Relaxed surfaces of In (Pmmm)

Miller indices refer to the conventional cell with roughly a = 3.2 Å, b = 12.9 Å, c = 38.5 Å. A slab's termination, or an adsorbate's site, needn't be the most stable one. Unless it was free, the lattice is the bulk crystal's, which may come from another functional.

A (001) slab (In114), relaxed in r2SCAN+rVV10 with the first 88 atoms held:
114
Lattice="3.1468 0 0 0 25.2255 0 0 0 53.046" pbc="T T F"
In 1.573 1.524 13.462
In 1.573 11.089 13.462
In 1.573 14.136 13.462
In 1.573 23.702 13.462
In 1.573 4.759 13.735
In 1.573 7.854 13.735
In 1.573 17.372 13.735
In 1.573 20.466 13.735
In 0 0 16.139
In 0 3.118 16.145
In 0 9.495 16.145
In 0 12.613 16.139
In 0 15.73 16.145
In 0 22.108 16.145
In 0 6.306 16.323
In 0 18.919 16.323
In 1.573 1.571 18.754
In 1.573 4.698 18.795
In 1.573 7.915 18.795
In 1.573 11.042 18.754
In 1.573 14.184 18.754
In 1.573 17.311 18.795
In 1.573 20.527 18.795
In 1.573 23.654 18.754
In 0 0 21.334
In 0 6.306 21.339
In 0 12.613 21.334
In 0 18.919 21.339
In 0 3.14 21.385
In 0 9.472 21.385
In 0 15.753 21.385
In 0 22.085 21.385
In 1.573 1.572 23.946
In 1.573 11.041 23.946
In 1.573 14.184 23.946
In 1.573 23.654 23.946
In 1.573 4.734 23.95
In 1.573 7.879 23.95
In 1.573 17.346 23.95
In 1.573 20.492 23.95
In 0 0 26.523
In 0 3.154 26.523
In 0 6.306 26.523
In 0 9.458 26.523
In 0 12.613 26.523
In 0 15.767 26.523
In 0 18.919 26.523
In 0 22.071 26.523
In 1.573 1.572 29.1
In 1.573 4.734 29.096
In 1.573 7.879 29.096
In 1.573 11.041 29.1
In 1.573 14.184 29.1
In 1.573 17.346 29.096
In 1.573 20.492 29.096
In 1.573 23.654 29.1
In 0 0 31.712
In 0 3.14 31.661
In 0 6.306 31.707
In 0 9.472 31.661
In 0 12.613 31.712
In 0 15.753 31.661
In 0 18.919 31.707
In 0 22.085 31.661
In 1.573 1.571 34.292
In 1.573 4.698 34.251
In 1.573 7.915 34.251
In 1.573 11.042 34.292
In 1.573 14.184 34.292
In 1.573 17.311 34.251
In 1.573 20.527 34.251
In 1.573 23.654 34.292
In 0 6.306 36.722
In 0 18.919 36.722
In 0 0 36.907
In 0 3.118 36.901
In 0 9.495 36.901
In 0 12.613 36.907
In 0 15.73 36.901
In 0 22.108 36.901
In 1.573 4.759 39.311
In 1.573 7.854 39.311
In 1.573 17.372 39.311
In 1.573 20.466 39.311
In 1.573 1.524 39.584
In 1.573 11.089 39.584
In 1.573 14.136 39.584
In 1.573 23.702 39.584
In 0 0 7.757
In 1.573 2.66 8.53
In 1.573 22.565 8.53
In 1.573 11.022 8.617
In 1.573 14.203 8.617
In 0 0 10.81
In 0 9.401 11.001
In 0 12.613 11.022
In 0 15.824 11.001
In 0 3.286 11.202
In 0 6.37 11.151
In 0 18.856 11.151
In 0 21.94 11.202
In 0 9.327 41.844
In 0 15.899 41.844
In 0 6.243 41.895
In 0 18.982 41.895
In 0 0 42.024
In 0 3.212 42.045
In 0 22.014 42.045
In 0 12.613 42.236
In 1.573 1.591 44.429
In 1.573 23.635 44.429
In 1.573 9.953 44.516
In 1.573 15.273 44.516
In 0 12.613 45.289

A (012) slab (In57), relaxed in r2SCAN+rVV10 with the first 18 atoms held:
57
Lattice="3.1468 0 0 0 46.2004 0 0 0 24.8427" pbc="T T F"
In 1.573 18.042 10.819
In 0 15.478 11.609
In 1.573 12.561 11.712
In 1.573 6.599 11.831
In 0 9.548 11.829
In 0 3.579 11.94
In 1.573 0.576 12.024
In 0 20.66 12.115
In 0 43.76 12.115
In 1.573 40.743 12.205
In 0 37.741 12.289
In 0 31.772 12.4
In 1.573 34.721 12.398
In 1.573 28.758 12.517
In 0 25.841 12.62
In 1.573 23.278 13.41
In 0 17.841 13.951
In 1.573 14.557 14.273
In 0 22.255 6.946
In 0 27.802 7.381
In 1.573 24.922 7.593
In 0 13.699 9.075
In 0 7.68 9.153
In 1.573 10.674 9.157
In 1.573 20.601 9.187
In 1.573 4.611 9.282
In 0 1.583 9.363
In 1.573 44.758 9.444
In 0 41.7 9.528
In 1.573 38.669 9.595
In 0 29.83 9.733
In 1.573 32.745 9.677
In 0 35.702 9.686
In 1.573 26.714 10.063
In 0 23.452 10.24
In 0 5.627 14.449
In 1.573 8.627 14.446
In 0 11.64 14.38
In 1.573 2.587 14.54
In 0 45.742 14.643
In 0 39.662 14.747
In 1.573 42.731 14.726
In 1.573 20.7 15.03
In 1.573 36.507 15.014
In 1.573 30.635 15.101
In 0 33.567 15.132
In 0 27.659 15.187
In 1.573 16.444 16.641
In 1.573 10.513 17.04
In 0 13.524 17.029
In 1.573 4.478 17.097
In 0 7.474 17.074
In 0 1.474 17.193
In 0 19.118 17.317
In 1.573 38.577 17.339
In 0 41.59 17.349
In 1.573 44.631 17.31

A (011) slab (In57), relaxed in r2SCAN+rVV10 with the first 23 atoms held:
57
Lattice="3.1468 0 0 0 40.7091 0 0 0 26.1184" pbc="T T F"
In 1.573 24.253 10.857
In 1.573 13.326 11.162
In 0 37.868 11.4
In 0 27.194 11.563
In 1.573 8.45 11.709
In 0 16.344 11.781
In 1.573 0.099 12.069
In 1.573 30.129 12.268
In 1.573 19.316 12.465
In 1.573 5.623 12.63
In 0 2.943 12.727
In 0 33.099 12.954
In 0 22.304 13.142
In 0 11.014 13.518
In 1.573 36.016 13.695
In 1.573 25.237 13.862
In 1.573 14.27 14.059
In 0 39.025 14.376
In 0 7.816 14.56
In 0 28.17 14.56
In 0 17.315 14.744
In 1.573 1.361 15.061
In 1.573 31.104 15.258
In 0 10.566 7.178
In 0 20.484 7.251
In 1.573 33.934 7.828
In 1.573 23.299 7.851
In 1.573 13.148 8.044
In 0 36.79 8.42
In 0 26.147 8.542
In 0 15.722 8.829
In 1.573 39.667 9.062
In 1.573 29.017 9.26
In 1.573 18.502 9.379
In 0 1.856 9.793
In 0 31.901 9.878
In 0 10.703 10.193
In 0 21.386 10.242
In 1.573 34.936 10.776
In 1.573 20.298 15.327
In 0 4.598 15.5
In 0 34.02 15.837
In 0 23.349 16.184
In 1.573 10.129 16.424
In 0 12.885 16.501
In 1.573 37.099 16.696
In 1.573 26.278 16.847
In 1.573 15.676 17.124
In 0 39.99 17.316
In 1.573 7.237 17.365
In 0 29.218 17.588
In 0 18.526 17.736
In 1.573 2.077 17.97
In 1.573 32.107 18.237
In 1.573 21.362 18.274
In 0 4.77 18.626
In 0 34.983 18.735

A (012) slab (In57), relaxed in r2SCAN+rVV10 with the first 18 atoms held:
57
Lattice="3.1468 0 0 0 46.2004 0 0 0 24.7849" pbc="T T F"
In 1.573 19.876 10.447
In 0 16.592 10.769
In 1.573 11.155 11.311
In 0 8.592 12.101
In 1.573 5.675 12.204
In 0 2.661 12.321
In 1.573 45.913 12.323
In 0 42.893 12.432
In 1.573 39.89 12.516
In 0 13.773 12.606
In 0 36.873 12.606
In 1.573 33.856 12.696
In 0 30.854 12.781
In 0 24.885 12.892
In 1.573 27.834 12.889
In 1.573 21.871 13.009
In 0 18.955 13.112
In 1.573 16.391 13.901
In 0 15.323 7.432
In 1.573 36.01 7.446
In 0 32.968 7.508
In 0 39.036 7.482
In 1.573 29.959 7.635
In 0 20.92 7.698
In 1.573 23.92 7.69
In 0 26.966 7.668
In 1.573 18.01 8.065
In 0 0.783 9.61
In 1.573 3.741 9.607
In 0 6.735 9.559
In 1.573 13.719 9.698
In 1.573 44.007 9.699
In 0 41.122 9.783
In 0 34.895 10.081
In 1.573 37.95 10.057
In 1.573 31.868 10.172
In 0 22.792 10.344
In 1.573 25.804 10.283
In 0 28.815 10.276
In 0 10.97 14.517
In 1.573 7.836 14.717
In 0 4.746 14.771
In 0 44.858 15.039
In 1.573 1.528 15.059
In 0 38.918 15.201
In 1.573 41.925 15.157
In 1.573 35.92 15.288
In 1.573 29.841 15.433
In 0 32.865 15.368
In 1.573 13.841 15.525
In 0 20.742 15.636
In 1.573 23.786 15.571
In 0 26.79 15.559
In 1.573 9.448 17.268
In 1.573 3.627 17.351
In 0 6.582 17.42
In 0 12.161 17.733

A (103) slab (In228), relaxed in r2SCAN+rVV10 with the first 79 atoms held:
228
Lattice="12.6128 0 0 0 39.8406 0 0 0 26.2703" pbc="T T F"
In 0 17.311 11.146
In 3.154 17.311 11.146
In 6.306 17.311 11.146
In 9.458 17.311 11.146
In 4.698 25.191 11.449
In 7.915 25.191 11.449
In 1.571 25.231 11.458
In 11.042 25.231 11.458
In 2.514 38.675 11.498
In 10.098 38.675 11.498
In 0 6.477 11.743
In 3.118 6.482 11.744
In 9.495 6.482 11.744
In 3.253 32.909 11.711
In 9.36 32.909 11.711
In 6.306 33.053 11.747
In 6.306 6.656 11.787
In 0 33.59 11.878
In 1.572 14.434 12.064
In 4.734 14.438 12.065
In 7.879 14.438 12.065
In 11.041 14.434 12.064
In 3.14 22.302 12.364
In 6.306 22.347 12.375
In 9.472 22.302 12.364
In 0 22.352 12.376
In 1.524 3.503 12.637
In 11.089 3.503 12.637
In 4.759 30.107 12.648
In 7.854 30.107 12.648
In 4.759 3.768 12.702
In 7.854 3.768 12.702
In 1.524 30.373 12.713
In 11.089 30.373 12.713
In 0 36.858 12.675
In 0 11.524 12.974
In 6.306 11.528 12.975
In 3.14 11.573 12.986
In 9.472 11.573 12.986
In 1.572 19.441 13.285
In 4.734 19.437 13.284
In 7.879 19.437 13.284
In 11.041 19.441 13.285
In 0 0.286 13.472
In 6.306 0.822 13.603
In 3.253 0.967 13.638
In 9.36 0.967 13.638
In 6.306 27.22 13.563
In 0 27.398 13.607
In 3.118 27.393 13.605
In 9.495 27.393 13.605
In 1.571 8.644 13.891
In 11.042 8.644 13.891
In 4.698 8.685 13.901
In 7.915 8.685 13.901
In 2.514 35.041 13.851
In 10.098 35.041 13.851
In 0 16.565 14.203
In 3.154 16.565 14.203
In 6.306 16.565 14.203
In 9.458 16.565 14.203
In 4.698 24.445 14.506
In 7.915 24.445 14.506
In 1.571 24.485 14.516
In 11.042 24.485 14.516
In 2.514 37.929 14.556
In 10.098 37.929 14.556
In 0 5.731 14.8
In 3.118 5.737 14.801
In 9.495 5.737 14.801
In 6.306 5.91 14.844
In 3.253 32.163 14.769
In 9.36 32.163 14.769
In 6.306 32.308 14.804
In 0 32.844 14.935
In 1.572 13.689 15.121
In 4.734 13.692 15.122
In 7.879 13.692 15.122
In 11.041 13.689 15.121
In 1.57 21.032 7.358
In 11.043 21.032 7.358
In 4.725 21.056 7.366
In 7.888 21.056 7.366
In 3.154 2.661 7.611
In 9.458 2.661 7.611
In 6.306 28.817 7.571
In 3.139 28.945 7.661
In 9.473 28.945 7.661
In 0 2.432 7.795
In 0 29.094 7.791
In 1.697 36.437 7.822
In 10.916 36.437 7.822
In 6.306 2.545 7.898
In 1.57 10.311 7.974
In 11.043 10.311 7.974
In 4.722 10.419 7.968
In 7.891 10.419 7.968
In 0 18.192 8.117
In 3.149 18.21 8.117
In 6.306 18.241 8.143
In 9.464 18.21 8.117
In 1.565 26.149 8.447
In 4.714 26.057 8.4
In 7.899 26.057 8.4
In 11.047 26.149 8.447
In 2.087 39.656 8.402
In 10.526 39.656 8.402
In 3.245 33.813 8.515
In 9.367 33.813 8.515
In 0 7.455 8.657
In 3.14 7.522 8.685
In 9.473 7.522 8.685
In 6.306 7.624 8.71
In 1.576 15.33 8.936
In 11.036 15.33 8.936
In 4.729 15.351 8.93
In 7.884 15.351 8.93
In 6.306 33.771 8.852
In 0 33.932 8.857
In 3.139 23.224 9.223
In 9.474 23.224 9.223
In 0 23.278 9.216
In 6.306 23.253 9.227
In 1.558 4.623 9.537
In 11.055 4.623 9.537
In 4.733 4.786 9.531
In 7.88 4.786 9.531
In 4.749 30.962 9.499
In 7.864 30.962 9.499
In 1.576 31.258 9.605
In 11.037 31.258 9.605
In 0 12.461 9.867
In 3.137 12.519 9.857
In 6.306 12.53 9.868
In 9.475 12.519 9.857
In 0 37.944 9.882
In 1.572 20.24 10.35
In 11.041 20.24 10.35
In 4.727 20.228 10.352
In 7.886 20.228 10.352
In 3.26 1.753 10.612
In 9.353 1.753 10.612
In 6.306 28.032 10.598
In 0 1.297 10.67
In 0 28.182 10.717
In 3.139 28.154 10.668
In 9.474 28.154 10.668
In 6.306 1.606 10.753
In 2.425 35.744 10.876
In 10.187 35.744 10.876
In 1.572 9.401 10.957
In 11.041 9.401 10.957
In 4.715 9.497 10.96
In 7.897 9.497 10.96
In 0 21.549 15.314
In 3.145 21.527 15.317
In 6.306 21.502 15.316
In 9.468 21.527 15.317
In 0 35.929 15.475
In 1.566 2.763 15.599
In 11.047 2.763 15.599
In 4.74 29.234 15.586
In 7.873 29.234 15.586
In 1.544 29.491 15.591
In 11.069 29.491 15.591
In 4.754 3.035 15.683
In 7.859 3.035 15.683
In 0 10.735 15.911
In 6.306 10.694 15.904
In 3.14 10.757 15.91
In 9.472 10.757 15.91
In 1.575 18.477 16.416
In 4.726 18.512 16.428
In 7.887 18.512 16.428
In 11.038 18.477 16.416
In 0 39.785 16.483
In 6.306 0.205 16.561
In 0 26.42 16.696
In 6.306 26.224 16.794
In 3.138 26.308 16.786
In 9.475 26.308 16.786
In 2.753 34.39 16.886
In 9.859 34.39 16.886
In 3.267 39.816 16.862
In 9.345 39.816 16.862
In 1.568 7.731 17.04
In 11.045 7.731 17.04
In 4.705 7.743 17.068
In 7.908 7.743 17.068
In 0 15.639 17.347
In 3.152 15.644 17.314
In 9.46 15.644 17.314
In 6.306 15.697 17.336
In 4.716 23.428 17.569
In 7.897 23.428 17.569
In 1.564 23.486 17.584
In 11.049 23.486 17.584
In 6.306 31.204 17.659
In 0 4.867 17.813
In 3.169 31.342 17.821
In 9.444 31.342 17.821
In 0 31.572 17.767
In 1.639 37.358 17.799
In 10.974 37.358 17.799
In 3.126 4.91 17.871
In 9.487 4.91 17.871
In 6.306 5.031 17.935
In 4.732 12.732 18.108
In 7.881 12.732 18.108
In 1.578 12.761 18.143
In 11.035 12.761 18.143
In 0 20.645 18.301
In 3.141 20.625 18.315
In 6.306 20.647 18.343
In 9.472 20.625 18.315
In 0 34.617 18.326
In 1.559 2.029 18.636
In 11.053 2.029 18.636
In 4.716 28.469 18.592
In 7.897 28.469 18.592
In 1.554 28.62 18.558
In 11.058 28.62 18.558
In 4.732 2.186 18.703
In 7.881 2.186 18.703
In 0 9.921 18.918
In 3.138 9.94 18.914
In 6.306 9.909 18.909
In 9.474 9.94 18.914

A (035) slab (In171), relaxed in r2SCAN+rVV10 with the first 61 atoms held:
171
Lattice="3.1468 0 0 0 132.1378 0 0 0 25.2722" pbc="T T F"
In 0 3.063 10.623
In 1.573 26.031 10.713
In 1.573 131.901 10.681
In 0 29.046 10.865
In 1.573 32.06 11.016
In 1.573 58.328 11.048
In 0 55.028 11.106
In 0 35.06 11.172
In 1.573 49.566 11.211
In 0 61.447 11.168
In 1.573 38.079 11.305
In 1.573 64.53 11.292
In 0 41.018 11.539
In 0 67.533 11.491
In 1.573 70.578 11.627
In 0 100.145 11.608
In 1.573 44.032 11.663
In 0 46.947 11.794
In 0 73.593 11.787
In 1.573 5.914 11.936
In 1.573 76.612 11.948
In 0 79.658 12.083
In 1.573 102.926 12.065
In 0 106.006 12.126
In 1.573 82.675 12.232
In 0 85.706 12.346
In 1.573 109.054 12.259
In 0 112.115 12.382
In 1.573 88.607 12.638
In 1.573 115.129 12.558
In 0 12.471 12.69
In 0 52.072 12.712
In 0 91.673 12.734
In 0 118.141 12.712
In 1.573 15.537 12.786
In 1.573 121.152 12.866
In 0 124.167 13.042
In 0 18.438 13.078
In 1.573 21.469 13.192
In 1.573 127.228 13.165
In 0 24.486 13.341
In 0 130.275 13.298
In 1.573 1.218 13.359
In 1.573 27.532 13.475
In 1.573 98.23 13.487
In 0 30.551 13.636
In 0 57.197 13.63
In 0 3.999 13.816
In 1.573 33.566 13.796
In 1.573 60.112 13.761
In 0 36.611 13.932
In 0 63.125 13.885
In 1.573 39.614 14.132
In 1.573 66.065 14.119
In 1.573 54.578 14.212
In 0 42.697 14.256
In 0 49.116 14.317
In 0 69.084 14.252
In 1.573 45.816 14.376
In 1.573 72.084 14.408
In 0 75.098 14.559
In 0 115.056 7.25
In 1.573 117.946 7.383
In 1.573 11.629 7.484
In 0 14.592 7.523
In 0 120.918 7.545
In 1.573 17.847 7.814
In 1.573 123.992 7.786
In 1.573 3.933 7.851
In 0 54.178 7.851
In 0 127.043 8.002
In 0 0.986 8.071
In 0 20.934 8.072
In 0 27.258 8.136
In 1.573 130.093 8.064
In 1.573 24.072 8.192
In 1.573 30.311 8.296
In 0 33.341 8.434
In 1.573 56.864 8.429
In 0 59.776 8.453
In 1.573 36.369 8.592
In 1.573 62.777 8.596
In 0 39.407 8.711
In 0 65.858 8.735
In 1.573 42.352 8.947
In 1.573 68.873 8.938
In 0 45.341 9.117
In 0 71.924 9.061
In 1.573 101.44 9.127
In 0 6.435 9.24
In 0 9.464 9.218
In 1.573 74.987 9.206
In 0 77.984 9.366
In 1.573 80.987 9.508
In 0 104.349 9.501
In 1.573 107.354 9.546
In 0 84.042 9.641
In 0 110.442 9.681
In 1.573 113.437 9.694
In 1.573 52.252 9.821
In 1.573 87.081 9.792
In 0 90.062 10.045
In 0 116.499 10.026
In 1.573 13.179 10.117
In 1.573 119.497 10.142
In 0 16.275 10.183
In 1.573 93.194 10.32
In 0 122.527 10.319
In 1.573 19.509 10.55
In 1.573 125.587 10.539
In 0 22.733 10.708
In 0 128.744 10.66
In 0 96.94 10.762
In 0 9.393 12.189
In 1.573 95.016 12.858
In 1.573 7.803 14.433
In 0 101.397 14.458
In 1.573 78.368 14.566
In 1.573 104.675 14.637
In 0 81.548 14.745
In 0 107.741 14.779
In 1.573 84.706 14.901
In 1.573 110.827 14.944
In 1.573 10.909 15.059
In 0 113.828 15.131
In 0 87.911 15.247
In 1.573 116.827 15.243
In 1.573 91.083 15.334
In 0 14.051 15.367
In 0 94.278 15.456
In 1.573 17.071 15.628
In 1.573 51.903 15.612
In 0 119.904 15.583
In 1.573 122.848 15.618
In 0 125.894 15.742
In 0 20.112 15.789
In 1.573 23.122 15.93
In 1.573 128.959 15.896
In 0 131.998 15.94
In 0 26.135 16.054
In 0 97.47 16.116
In 1.573 29.177 16.205
In 0 58.798 16.305
In 1.573 2.794 16.444
In 0 5.753 16.398
In 0 32.234 16.367
In 1.573 35.272 16.488
In 1.573 61.787 16.477
In 0 38.284 16.691
In 0 64.739 16.708
In 1.573 41.359 16.828
In 1.573 67.793 16.826
In 0 44.346 16.971
In 1.573 47.234 17.021
In 0 70.83 16.981
In 1.573 100.217 17.006
In 1.573 73.895 17.135
In 0 77.05 17.101
In 0 103.231 17.115
In 1.573 80.167 17.242
In 1.573 106.323 17.343
In 0 83.302 17.403
In 0 49.929 17.534
In 0 109.37 17.499
In 1.573 86.386 17.636
In 1.573 112.394 17.74
In 0 89.653 17.895
In 0 115.395 17.879
In 1.573 92.676 17.955
In 1.573 118.292 18.008
In 0 95.465 18.413

A (012) slab (In114), relaxed in r2SCAN+rVV10 with the first 36 atoms held:
114
Lattice="3.1468 0 0 0 92.4008 0 0 0 24.9068" pbc="T T F"
In 0 16.592 10.616
In 0 62.792 10.616
In 1.573 11.155 11.158
In 1.573 57.356 11.158
In 0 8.592 11.948
In 0 54.792 11.948
In 1.573 5.675 12.051
In 1.573 51.875 12.051
In 0 2.661 12.168
In 1.573 45.913 12.17
In 0 48.862 12.168
In 1.573 92.113 12.17
In 0 42.893 12.279
In 0 89.093 12.279
In 1.573 39.89 12.363
In 1.573 86.091 12.363
In 0 13.773 12.453
In 1.573 33.856 12.544
In 0 36.873 12.453
In 0 59.974 12.453
In 1.573 80.057 12.544
In 0 83.074 12.453
In 0 30.854 12.628
In 0 77.055 12.628
In 0 24.885 12.739
In 1.573 27.834 12.737
In 0 71.086 12.739
In 1.573 74.035 12.737
In 1.573 21.871 12.856
In 1.573 68.072 12.856
In 0 18.955 12.959
In 0 65.155 12.959
In 1.573 16.391 13.748
In 1.573 62.592 13.748
In 0 10.955 14.29
In 0 57.155 14.29
In 0 15.379 7.341
In 0 61.565 7.337
In 1.573 23.938 7.533
In 0 26.977 7.542
In 0 73.184 7.496
In 1.573 76.172 7.509
In 0 79.183 7.498
In 0 20.957 7.603
In 1.573 29.958 7.62
In 0 67.152 7.6
In 1.573 70.134 7.553
In 1.573 18.082 7.832
In 1.573 64.266 7.849
In 0 6.75 9.435
In 0 52.978 9.421
In 0 0.707 9.478
In 1.573 3.724 9.511
In 0 46.956 9.507
In 1.573 49.948 9.51
In 1.573 13.724 9.553
In 1.573 43.89 9.598
In 1.573 59.925 9.56
In 1.573 90.096 9.584
In 0 40.898 9.675
In 1.573 84.17 9.722
In 0 87.12 9.663
In 0 34.962 9.814
In 1.573 37.919 9.751
In 0 81.286 9.799
In 1.573 32.067 9.892
In 1.573 25.795 10.137
In 1.573 72.008 10.125
In 0 75.032 10.131
In 1.573 78.117 10.086
In 0 22.739 10.207
In 0 28.871 10.191
In 0 68.935 10.216
In 1.573 19.719 10.353
In 1.573 65.929 10.356
In 1.573 7.827 14.554
In 1.573 54.018 14.551
In 0 4.807 14.699
In 0 51.013 14.691
In 0 91.077 14.716
In 1.573 1.751 14.77
In 1.573 41.831 14.82
In 0 44.915 14.776
In 1.573 47.939 14.781
In 1.573 87.881 15.015
In 0 38.661 15.107
In 0 84.985 15.092
In 0 32.827 15.244
In 1.573 35.777 15.184
In 0 79.049 15.232
In 1.573 82.028 15.156
In 1.573 29.851 15.322
In 1.573 60.023 15.346
In 1.573 76.057 15.308
In 1.573 13.822 15.353
In 1.573 23.822 15.396
In 0 26.839 15.428
In 1.573 69.999 15.397
In 0 72.991 15.4
In 0 20.796 15.471
In 0 66.969 15.485
In 1.573 9.465 17.074
In 1.573 55.681 17.057
In 0 6.59 17.303
In 0 52.795 17.306
In 1.573 89.989 17.286
In 0 0.569 17.365
In 1.573 3.608 17.373
In 0 40.764 17.409
In 1.573 43.775 17.397
In 0 46.763 17.41
In 1.573 49.813 17.354
In 0 12.168 17.566
In 0 58.382 17.57

A (011) slab (In114), relaxed in r2SCAN+rVV10 with the first 44 atoms held:
114
Lattice="3.1468 0 0 0 81.4183 0 0 0 26.3321" pbc="T T F"
In 1.573 15.409 11.071
In 1.573 56.118 11.071
In 1.573 1.716 11.236
In 1.573 42.425 11.236
In 0 39.744 11.333
In 0 80.453 11.333
In 0 29.191 11.56
In 0 69.9 11.56
In 0 18.396 11.748
In 0 59.105 11.748
In 0 7.106 12.124
In 0 47.816 12.124
In 1.573 32.108 12.301
In 1.573 72.817 12.301
In 1.573 21.329 12.468
In 1.573 62.038 12.468
In 1.573 10.362 12.665
In 1.573 51.071 12.665
In 0 35.118 12.983
In 0 75.827 12.983
In 0 3.908 13.166
In 0 24.262 13.166
In 0 44.617 13.166
In 0 64.971 13.166
In 0 13.407 13.35
In 0 54.116 13.35
In 1.573 38.163 13.667
In 1.573 78.872 13.667
In 1.573 27.196 13.864
In 1.573 67.905 13.864
In 1.573 16.417 14.031
In 1.573 57.126 14.031
In 0 0.709 14.208
In 0 41.418 14.208
In 0 30.128 14.584
In 0 70.838 14.584
In 0 19.333 14.772
In 0 60.043 14.772
In 0 8.781 14.999
In 0 49.49 14.999
In 1.573 6.1 15.096
In 1.573 46.809 15.096
In 1.573 33.116 15.261
In 1.573 73.825 15.261
In 0 62.961 7.33
In 0 52.203 7.542
In 0 11.467 7.572
In 1.573 35.708 7.81
In 1.573 76.44 7.809
In 1.573 65.816 7.916
In 1.573 25.2 8.004
In 1.573 14.358 8.11
In 1.573 55.081 8.093
In 0 38.536 8.504
In 0 68.72 8.545
In 0 79.263 8.503
In 0 28.042 8.587
In 0 57.98 8.741
In 0 6.92 8.832
In 0 17.272 8.751
In 0 47.659 8.878
In 1.573 30.937 9.2
In 1.573 71.645 9.236
In 1.573 60.936 9.4
In 1.573 20.284 9.473
In 1.573 9.534 9.742
In 1.573 50.294 9.726
In 0 33.774 9.911
In 0 74.49 9.889
In 0 23.197 10.076
In 1.573 4.606 10.329
In 1.573 45.307 10.325
In 0 63.979 10.272
In 0 12.486 10.499
In 0 53.216 10.482
In 1.573 36.763 10.789
In 1.573 77.469 10.79
In 1.573 66.924 10.9
In 1.573 26.206 10.965
In 1.573 22.31 15.432
In 1.573 63.027 15.367
In 1.573 11.765 15.542
In 1.573 52.471 15.543
In 0 76.747 15.833
In 0 36.017 15.851
In 1.573 3.209 16.003
In 1.573 43.927 16.007
In 0 25.255 16.06
In 0 66.037 16.256
In 0 14.744 16.443
In 0 55.46 16.421
In 1.573 38.94 16.607
In 1.573 79.7 16.591
In 1.573 28.298 16.932
In 1.573 68.95 16.859
In 1.573 17.589 17.096
In 1.573 58.296 17.132
In 0 0.895 17.5
In 0 41.575 17.454
In 0 31.254 17.591
In 0 71.962 17.582
In 0 61.192 17.745
In 0 9.971 17.829
In 0 20.514 17.787
In 0 50.698 17.828
In 1.573 34.153 18.239
In 1.573 74.876 18.223
In 1.573 64.034 18.328
In 1.573 23.418 18.416
In 1.573 12.793 18.523
In 1.573 53.526 18.522
In 0 37.031 18.791
In 0 77.767 18.76
In 0 26.273 19.003

A (023) slab (In114), relaxed in r2SCAN+rVV10 with the first 68 atoms held:
114
Lattice="3.1468 0 0 0 86.1646 0 0 0 29.6717" pbc="T T F"
In 0 21.038 11.447
In 0 64.116 11.449
In 1.573 24.074 11.713
In 1.573 67.153 11.714
In 0 5.539 12.003
In 0 27.079 12.002
In 0 70.163 12.004
In 1.573 30.089 12.292
In 1.573 73.168 12.293
In 0 33.126 12.557
In 0 76.204 12.559
In 1.573 36.134 12.836
In 1.573 79.196 12.887
In 0 53.614 12.961
In 0 10.619 13.14
In 0 39.157 13.079
In 0 82.271 13.143
In 1.573 13.527 13.396
In 1.573 85.382 13.397
In 0 2.516 13.48
In 1.573 42.044 13.496
In 1.573 56.374 13.537
In 1.573 7.978 13.609
In 0 16.532 13.649
In 0 45.103 13.723
In 0 59.449 13.73
In 1.573 19.459 14.008
In 1.573 62.488 13.993
In 0 65.541 14.248
In 0 22.469 14.271
In 1.573 25.459 14.555
In 1.573 68.545 14.553
In 0 28.465 14.836
In 1.573 51.622 14.757
In 0 71.547 14.836
In 1.573 5.308 14.915
In 1.573 31.47 15.116
In 1.573 74.549 15.119
In 0 34.46 15.401
In 0 77.553 15.424
In 1.573 37.47 15.663
In 1.573 80.606 15.678
In 0 11.826 15.949
In 0 83.645 15.942
In 0 40.397 16.023
In 1.573 0.555 16.135
In 1.573 48.951 16.062
In 1.573 14.886 16.176
In 0 54.413 16.191
In 1.573 43.403 16.276
In 1.573 57.712 16.275
In 0 46.31 16.532
In 0 60.823 16.528
In 0 17.772 16.592
In 0 3.315 16.71
In 1.573 20.795 16.836
In 1.573 63.898 16.784
In 0 23.803 17.114
In 0 66.889 17.112
In 1.573 26.84 17.379
In 1.573 69.926 17.379
In 0 29.85 17.67
In 0 51.39 17.669
In 0 72.931 17.668
In 1.573 32.855 17.959
In 1.573 75.941 17.958
In 0 35.891 18.225
In 0 78.978 18.223
In 1.573 76.149 7.249
In 0 79.065 7.509
In 1.573 82.012 7.835
In 0 84.965 8.125
In 1.573 5.943 9.146
In 0 68.653 9.211
In 1.573 71.588 9.442
In 0 74.493 9.623
In 1.573 77.572 10.08
In 0 80.533 10.365
In 1.573 3.094 10.473
In 1.573 11.608 10.49
In 0 8.535 10.578
In 1.573 83.53 10.661
In 0 0.345 10.805
In 0 14.759 10.845
In 1.573 17.912 11.152
In 1.573 39.004 18.461
In 0 13.44 18.615
In 0 42.128 18.757
In 1.573 45.184 19.015
In 0 48.406 18.994
In 1.573 54.47 18.98
In 0 57.195 18.996
In 1.573 16.36 19.095
In 1.573 60.115 19.189
In 0 19.35 19.378
In 0 63.003 19.449
In 1.573 22.383 19.627
In 1.573 65.866 19.741
In 0 25.401 19.901
In 0 68.757 20.133
In 1.573 28.423 20.197
In 1.573 71.595 20.189
In 1.573 51.845 20.41
In 0 31.459 20.47
In 1.573 34.503 20.737
In 0 37.578 20.954
In 1.573 40.644 21.215
In 0 43.662 21.545
In 1.573 46.642 21.698
In 0 58.589 21.723
In 0 49.492 21.866
In 1.573 61.515 22.057
In 0 64.402 22.35
In 1.573 67.282 22.631
